Relaxed crystal structures

BaGd2CoO5 (Immm), relaxed in PBE:
{"group": "Immm", "cell": {"a": 3.725, "b": 5.873, "c": 11.767}, "sites": [["Ba", "2a", 0, 0, 0], ["Gd", "4j", 0.5, 0, 0.2964], ["Co", "2c", 0.5, 0.5, 0], ["O", "2d", 0.5, 0, 0.5], ["O", "8l", 0, 0.2433, 0.3513]]}

BaLaScO4 (Cmc21), relaxed in PBE:
{"group": "Cmc2_1", "cell": {"a": 5.801, "b": 12.993, "c": 5.918}, "sites": [["Sc", "4a", 0, 0.2564, 0], ["Ba", "4a", 0, 0.603, 0.0087], ["La", "4a", 0, 0.8902, 0.9888], ["O", "4a", 0, 0.4098, 0.9629], ["O", "4a", 0, 0.0637, 0.1018], ["O", "8b", 0.258, 0.2666, 0.2434]]}

BaLaScO4 (P4/nmm), relaxed in PBE:
{"group": "P4/nmm", "origin": 2, "cell": {"a": 4.129, "c": 13.265}, "sites": [["O", "2a", 0.75, 0.25, 0], ["La", "2c", 0.25, 0.25, 0.0945], ["O", "4f", 0.75, 0.25, 0.2312], ["Sc", "2c", 0.25, 0.25, 0.7415], ["O", "2c", 0.25, 0.25, 0.5918], ["Ba", "2c", 0.25, 0.25, 0.3902]]}

BaCaY2O5 (Cmcm), relaxed in PBE:
{"group": "Cmcm", "cell": {"a": 3.421, "b": 11.51, "c": 14.394}, "sites": [["Ca", "4a", 0, 0, 0], ["Y", "8f", 0, 0.2669, 0.1095], ["Ba", "4c", 0, 0.5192, 0.25], ["O", "4c", 0, 0.1891, 0.25], ["O", "8f", 0, 0.3538, 0.5484], ["O", "8f", 0, 0.1074, 0.6335]]}

BaYbY2O5 (Cmcm), relaxed in PBE:
{"group": "Cmcm", "cell": {"a": 3.424, "b": 11.455, "c": 14.437}, "sites": [["Yb", "4a", 0, 0, 0], ["Y", "8f", 0, 0.2658, 0.1099], ["Ba", "4c", 0, 0.5181, 0.25], ["O", "4c", 0, 0.1901, 0.25], ["O", "8f", 0, 0.3577, 0.548], ["O", "8f", 0, 0.1077, 0.6336]]}

BaY3O5 (Cmcm), relaxed in PBE:
{"group": "Cmcm", "cell": {"a": 3.43, "b": 11.376, "c": 14.487}, "sites": [["Y", "4a", 0, 0, 0], ["Y", "8f", 0, 0.2613, 0.1101], ["Ba", "4c", 0, 0.5137, 0.25], ["O", "4c", 0, 0.1898, 0.25], ["O", "8f", 0, 0.3594, 0.5467], ["O", "8f", 0, 0.1048, 0.6307]]}

Ba2Ca3Y4O11 (C2/m), relaxed in PBE:
{"group": "C2/m", "cell": {"a": 11.485, "b": 3.42, "c": 16.168, "beta": 101.25}, "sites": [["Ca", "2a", 0, 0, 0], ["Ca", "4i", 0.1211, 0, 0.4528], ["Y", "4i", 0.2942, 0, 0.0995], ["Y", "4i", 0.3629, 0, 0.3547], ["Ba", "4i", 0.5813, 0, 0.2274], ["O", "4i", 0.6582, 0, 0.0439], ["O", "4i", 0.926, 0, 0.1213], ["O", "4i", 0.2517, 0, 0.2271], ["O", "4i", 0.9821, 0, 0.3326], ["O", "4i", 0.7551, 0, 0.4084], ["O", "2d", 0, 0.5, 0.5]]}

BaSc2O4 (P21/m), relaxed in PBE:
{"group": "P2_1/m", "cell": {"a": 5.516, "b": 6.352, "c": 6.529, "beta": 106.02}, "sites": [["Sc", "2a", 0, 0, 0], ["Sc", "2e", 0.4883, 0.25, 0.9685], ["Ba", "2e", 0.7072, 0.25, 0.4914], ["O", "4f", 0.3941, 0.0019, 0.1846], ["O", "2e", 0.8747, 0.25, 0.1604], ["O", "2e", 0.1027, 0.25, 0.8226]]}
